Relaxed structures from a DFT study of SiH3N(C(CH3)(NCH3))(CH3) adsorbed on Ni/Si-terminated NiSi(111)

They can include metastable forms and reference structures, such as a clean host or a free molecule. Learned potentials proposed many of the starting structures, and made any amorphous part.

A slab (C4H12N2Ni42Si49), relaxed in rev-vdW-DF2 with the first 51 atoms held:
109
Lattice="12.2077 0 0 -3.6401 9.4845 0 0 0 25" pbc="T T F"
Si 10.925 0.632 6
Si 5.643 3.794 6
Si 0.36 6.955 6
Ni 10.224 2.833 6.214
Ni 4.942 5.995 6.214
Ni -0.341 9.156 6.214
Si 5.426 0.475 6.349
Si 0.144 3.637 6.349
Si 7.069 6.798 6.349
Si 1.746 1.488 6.425
Si 8.671 4.65 6.425
Si 3.389 7.811 6.425
Ni 3.874 2.291 6.56
Ni -1.409 5.453 6.56
Ni 5.516 8.614 6.56
Si 8.455 1.331 6.774
Si 3.172 4.492 6.774
Si -2.11 7.654 6.774
Ni 6.365 2.25 7.511
Ni 1.083 5.412 7.511
Ni 8.008 8.573 7.511
Ni -0.119 1.743 7.78
Ni 6.806 4.905 7.78
Ni 1.523 8.066 7.78
Si 9.998 2.662 8.517
Si 4.716 5.824 8.517
Si -0.567 8.985 8.517
Ni 2.372 1.702 8.731
Ni 9.297 4.863 8.731
Ni 4.015 8.025 8.731
Si 6.102 0.357 8.942
Si 4.499 2.505 8.866
Si 0.82 3.518 8.942
Si -0.783 5.667 8.866
Si 7.745 6.68 8.942
Si 6.142 8.828 8.866
Ni 8.229 1.16 9.077
Ni 2.947 4.321 9.077
Ni -2.336 7.483 9.077
Si 0.603 0.2 9.291
Si 7.528 3.361 9.291
Si 2.246 6.522 9.291
Ni 10.721 1.119 10.028
Ni 5.438 4.28 10.028
Ni 0.156 7.441 10.028
Ni 4.236 0.612 10.296
Ni -1.046 3.773 10.296
Ni 5.879 6.934 10.296
Si 2.147 1.531 11.033
Si 9.072 4.692 11.033
Si 3.789 7.854 11.033
Ni 6.723 0.555 11.229
Ni 1.44 3.73 11.209
Ni 8.363 6.894 11.238
Si 8.865 1.352 11.402
Si 3.555 4.522 11.373
Si -1.702 7.674 11.418
Si 5.158 2.368 11.46
Ni 7.312 3.146 11.542
Si -0.102 5.527 11.511
Si 6.815 8.707 11.468
Ni 0.376 0.016 11.603
Ni 2.026 6.349 11.578
Si -0.3 2.238 11.791
Si 6.645 5.378 11.828
Si 1.294 8.56 11.78
Ni 9.799 3.138 12.523
Ni 4.441 6.258 12.618
Ni -0.824 9.475 12.552
Ni 4.897 8.96 12.811
Ni 3.292 2.636 12.865
Ni -1.983 5.783 12.862
Si 6.509 0.264 13.617
Si 1.288 3.513 13.594
Si 8.19 6.654 13.608
Ni 5.743 2.506 13.679
Ni 0.499 5.749 13.748
Ni 7.319 8.827 13.733
Si 7.892 3.104 13.866
Si 0.909 0.049 13.974
Si 9.527 1.232 14.012
Ni -0.488 1.878 13.982
Si 4.296 4.346 13.951
Si 2.61 6.686 14.018
Ni 1.043 8.282 13.962
Ni 6.527 5.026 14.107
Si -1.11 7.579 14.057
Si -1.05 4.1 14.24
Si 5.678 7.309 14.21
Si 4.144 0.972 14.262
H 7.052 5.213 15.614
N 3.89 4.912 15.803
C 3.547 6.436 15.772
N 4.861 7.107 15.801
H 1.933 4.171 16.188
H 3.253 2.987 16.386
Si 5.661 4.808 16.363
C 2.961 4.033 16.555
H 5.759 3.361 16.722
H 6.176 8.447 16.71
H 4.497 9.032 16.677
H 1.667 6.341 16.834
C 5.127 8.133 16.813
C 2.644 6.832 16.928
H 2.454 7.913 16.874
H 3.004 4.252 17.632
H 5.819 5.549 17.654
H 4.987 7.742 17.831
H 3.075 6.596 17.915

A slab (C4H12N2Ni42Si49), relaxed in rev-vdW-DF2 with the first 51 atoms held:
109
Lattice="12.2077 0 0 -3.6401 9.4845 0 0 0 25" pbc="T T F"
Si 10.925 0.632 6
Si 5.643 3.794 6
Si 0.36 6.955 6
Ni 10.224 2.833 6.214
Ni 4.942 5.995 6.214
Ni -0.341 9.156 6.214
Si 5.426 0.475 6.349
Si 0.144 3.637 6.349
Si 7.069 6.798 6.349
Si 1.746 1.488 6.425
Si 8.671 4.65 6.425
Si 3.389 7.811 6.425
Ni 3.874 2.291 6.56
Ni -1.409 5.453 6.56
Ni 5.516 8.614 6.56
Si 8.455 1.331 6.774
Si 3.172 4.492 6.774
Si -2.11 7.654 6.774
Ni 6.365 2.25 7.511
Ni 1.083 5.412 7.511
Ni 8.008 8.573 7.511
Ni -0.119 1.743 7.78
Ni 6.806 4.905 7.78
Ni 1.523 8.066 7.78
Si 9.998 2.662 8.517
Si 4.716 5.824 8.517
Si -0.567 8.985 8.517
Ni 2.372 1.702 8.731
Ni 9.297 4.863 8.731
Ni 4.015 8.025 8.731
Si 6.102 0.357 8.942
Si 4.499 2.505 8.866
Si 0.82 3.518 8.942
Si -0.783 5.667 8.866
Si 7.745 6.68 8.942
Si 6.142 8.828 8.866
Ni 8.229 1.16 9.077
Ni 2.947 4.321 9.077
Ni -2.336 7.483 9.077
Si 0.603 0.2 9.291
Si 7.528 3.361 9.291
Si 2.246 6.522 9.291
Ni 10.721 1.119 10.028
Ni 5.438 4.28 10.028
Ni 0.156 7.441 10.028
Ni 4.236 0.612 10.296
Ni -1.046 3.773 10.296
Ni 5.879 6.934 10.296
Si 2.147 1.531 11.033
Si 9.072 4.692 11.033
Si 3.789 7.854 11.033
Ni 6.734 0.558 11.238
Ni 1.422 3.721 11.241
Ni 8.37 6.882 11.231
Si 8.867 1.38 11.399
Si 3.572 4.504 11.41
Si -0.114 5.551 11.438
Si -1.7 7.67 11.415
Si 6.792 8.701 11.431
Si 5.165 2.371 11.484
Ni 7.303 3.172 11.585
Ni 2.029 6.333 11.579
Ni -3.26 9.482 11.563
Si -0.322 2.207 11.813
Si 6.607 5.387 11.787
Si 1.319 8.551 11.796
Ni 4.506 6.303 12.524
Ni 9.787 3.147 12.614
Ni -0.81 9.467 12.56
Ni 3.279 2.613 12.849
Ni -1.983 5.776 12.841
Ni 4.939 8.949 12.875
Si 6.535 0.278 13.628
Si 1.291 3.523 13.597
Ni 0.476 5.704 13.645
Si 8.194 6.564 13.607
Ni 7.374 8.771 13.612
Ni 5.698 2.51 13.72
Si 7.826 3.193 13.943
Si 2.614 6.388 13.936
Si -2.721 9.386 13.913
Si 9.433 1.26 13.993
Si 4.216 4.42 14.02
Ni 6.42 5.014 13.981
Si -1.033 7.536 14.026
Ni 1.155 8.18 13.993
Ni -0.508 1.855 14.124
Si 4.173 0.903 14.246
Si -1.076 4.148 14.264
Si 5.83 7.216 14.256
H 10.535 1.577 15.229
H 2.221 1.614 16.031
Si 0.767 2 15.962
H 8.906 4.723 15.964
N -1.226 4.46 16.103
H 9.769 6.206 16.423
C 9.743 5.111 16.559
N 0.913 3.721 16.682
H 2.985 3.453 16.834
C -0.122 4.548 16.873
H 0.11 1.308 17.129
H 2.449 5.107 17.182
C 2.2 4.045 17.317
H 0.614 6.449 17.439
H 9.548 4.87 17.614
C 0.003 5.645 17.889
H -0.962 6.082 18.151
H 2.195 3.802 18.393
H 0.509 5.306 18.801

A slab (C4H12N2Ni42Si49), relaxed in rev-vdW-DF2 with the first 51 atoms held:
109
Lattice="12.2077 0 0 -3.6401 9.4845 0 0 0 25" pbc="T T F"
Si 10.925 0.632 6
Si 5.643 3.794 6
Si 0.36 6.955 6
Ni 10.224 2.833 6.214
Ni 4.942 5.995 6.214
Ni -0.341 9.156 6.214
Si 5.426 0.475 6.349
Si 0.144 3.637 6.349
Si 7.069 6.798 6.349
Si 1.746 1.488 6.425
Si 8.671 4.65 6.425
Si 3.389 7.811 6.425
Ni 3.874 2.291 6.56
Ni -1.409 5.453 6.56
Ni 5.516 8.614 6.56
Si 8.455 1.331 6.774
Si 3.172 4.492 6.774
Si -2.11 7.654 6.774
Ni 6.365 2.25 7.511
Ni 1.083 5.412 7.511
Ni 8.008 8.573 7.511
Ni -0.119 1.743 7.78
Ni 6.806 4.905 7.78
Ni 1.523 8.066 7.78
Si 9.998 2.662 8.517
Si 4.716 5.824 8.517
Si -0.567 8.985 8.517
Ni 2.372 1.702 8.731
Ni 9.297 4.863 8.731
Ni 4.015 8.025 8.731
Si 6.102 0.357 8.942
Si 4.499 2.505 8.866
Si 0.82 3.518 8.942
Si -0.783 5.667 8.866
Si 7.745 6.68 8.942
Si 6.142 8.828 8.866
Ni 8.229 1.16 9.077
Ni 2.947 4.321 9.077
Ni -2.336 7.483 9.077
Si 0.603 0.2 9.291
Si 7.528 3.361 9.291
Si 2.246 6.522 9.291
Ni 10.721 1.119 10.028
Ni 5.438 4.28 10.028
Ni 0.156 7.441 10.028
Ni 4.236 0.612 10.296
Ni -1.046 3.773 10.296
Ni 5.879 6.934 10.296
Si 2.147 1.531 11.033
Si 9.072 4.692 11.033
Si 3.789 7.854 11.033
Ni 6.734 0.558 11.238
Ni 1.421 3.721 11.242
Ni 8.37 6.882 11.231
Si 8.867 1.38 11.398
Si 3.572 4.504 11.411
Si -0.114 5.551 11.439
Si -1.7 7.67 11.415
Si 6.791 8.7 11.432
Si 5.165 2.371 11.484
Ni 7.303 3.172 11.585
Ni 2.029 6.333 11.579
Ni -3.26 9.482 11.563
Si -0.322 2.207 11.812
Si 6.607 5.386 11.787
Si 1.319 8.551 11.796
Ni 4.506 6.303 12.524
Ni 9.786 3.146 12.614
Ni -0.811 9.467 12.56
Ni 3.278 2.613 12.849
Ni -1.984 5.776 12.842
Ni 4.938 8.949 12.875
Si 6.533 0.278 13.627
Si 1.29 3.522 13.599
Ni 0.475 5.702 13.646
Si 8.193 6.564 13.607
Ni 7.373 8.77 13.613
Ni 5.697 2.51 13.72
Si 7.825 3.193 13.942
Si 2.613 6.388 13.936
Si -2.722 9.386 13.913
Si 9.431 1.26 13.993
Si 4.215 4.419 14.021
Ni 6.419 5.014 13.981
Si -1.034 7.536 14.027
Ni 1.154 8.18 13.993
Ni -0.509 1.854 14.123
Si 4.172 0.903 14.247
Si -1.078 4.147 14.264
Si 5.829 7.216 14.256
H 10.536 1.575 15.228
H 2.221 1.616 16.029
Si 0.764 1.996 15.961
H 8.897 4.704 15.963
N -1.234 4.454 16.102
H 9.75 6.192 16.425
C 9.731 5.096 16.559
N 0.904 3.715 16.687
H 2.974 3.443 16.858
C -0.134 4.539 16.878
H 0.111 1.297 17.127
H 2.438 5.098 17.201
C 2.185 4.037 17.334
H 0.623 6.423 17.473
H 9.537 4.851 17.613
C -0.015 5.628 17.903
H -0.978 6.082 18.142
H 2.169 3.793 18.409
H 0.461 5.276 18.826

A slab (C4H12N2Ni42Si49), relaxed in rev-vdW-DF2 with the first 51 atoms held:
109
Lattice="12.2077 0 0 -3.6401 9.4845 0 0 0 25" pbc="T T F"
Si 10.925 0.632 6
Si 5.643 3.794 6
Si 0.36 6.955 6
Ni 10.224 2.833 6.214
Ni 4.942 5.995 6.214
Ni -0.341 9.156 6.214
Si 5.426 0.475 6.349
Si 0.144 3.637 6.349
Si 7.069 6.798 6.349
Si 1.746 1.488 6.425
Si 8.671 4.65 6.425
Si 3.389 7.811 6.425
Ni 3.874 2.291 6.56
Ni -1.409 5.453 6.56
Ni 5.516 8.614 6.56
Si 8.455 1.331 6.774
Si 3.172 4.492 6.774
Si -2.11 7.654 6.774
Ni 6.365 2.25 7.511
Ni 1.083 5.412 7.511
Ni 8.008 8.573 7.511
Ni -0.119 1.743 7.78
Ni 6.806 4.905 7.78
Ni 1.523 8.066 7.78
Si 9.998 2.662 8.517
Si 4.716 5.824 8.517
Si -0.567 8.985 8.517
Ni 2.372 1.702 8.731
Ni 9.297 4.863 8.731
Ni 4.015 8.025 8.731
Si 6.102 0.357 8.942
Si 4.499 2.505 8.866
Si 0.82 3.518 8.942
Si -0.783 5.667 8.866
Si 7.745 6.68 8.942
Si 6.142 8.828 8.866
Ni 8.229 1.16 9.077
Ni 2.947 4.321 9.077
Ni -2.336 7.483 9.077
Si 0.603 0.2 9.291
Si 7.528 3.361 9.291
Si 2.246 6.522 9.291
Ni 10.721 1.119 10.028
Ni 5.438 4.28 10.028
Ni 0.156 7.441 10.028
Ni 4.236 0.612 10.296
Ni -1.046 3.773 10.296
Ni 5.879 6.934 10.296
Si 2.147 1.531 11.033
Si 9.072 4.692 11.033
Si 3.789 7.854 11.033
Ni 6.729 0.559 11.222
Ni 8.37 6.874 11.214
Ni 1.424 3.729 11.253
Si 8.868 1.357 11.429
Si 3.574 4.505 11.415
Si -1.706 7.67 11.412
Si 5.172 2.365 11.496
Si -0.118 5.546 11.464
Si 6.81 8.687 11.484
Ni 0.379 0.002 11.571
Ni 7.31 3.169 11.579
Ni 2.022 6.335 11.582
Si -0.317 2.216 11.762
Si 6.604 5.385 11.796
Si 1.33 8.556 11.793
Ni 4.488 6.298 12.541
Ni -0.79 9.465 12.54
Ni 9.767 3.146 12.615
Ni 3.283 2.614 12.86
Ni -1.995 5.782 12.859
Ni 4.925 8.93 12.851
Si 6.556 0.314 13.624
Si 1.252 3.444 13.624
Si 8.181 6.616 13.593
Ni 5.707 2.532 13.729
Ni 0.45 5.69 13.689
Ni 7.367 8.841 13.711
Si 0.939 0.019 13.92
Ni -0.496 1.852 13.943
Si 7.833 3.219 13.942
Si 2.587 6.369 13.94
Si 9.49 1.22 14.002
Si 4.208 4.408 14.029
Ni 6.412 5.035 13.993
Si -1.038 7.568 14.001
Ni 1.165 8.191 13.986
Si 4.187 0.908 14.263
Si -1.082 4.111 14.274
Si 5.828 7.238 14.267
N 10.576 4.127 16.081
H 8.724 5.218 16.149
H -1.989 6.187 16.137
H 1.964 1.739 16.395
H 1.206 4.124 16.408
C 9.758 5.269 16.528
H 10.626 0.277 16.808
C 10.508 3.005 16.814
N -0.631 2.172 16.857
Si 1.068 2.766 16.983
H 0.137 0.254 17.215
C 11.407 0.805 17.376
H 8.983 1.628 17.391
H 8.443 3.314 17.355
C 9.284 2.662 17.609
H 9.755 5.327 17.626
H 11.168 0.801 18.451
H 1.288 2.811 18.467
H 9.484 2.721 18.693
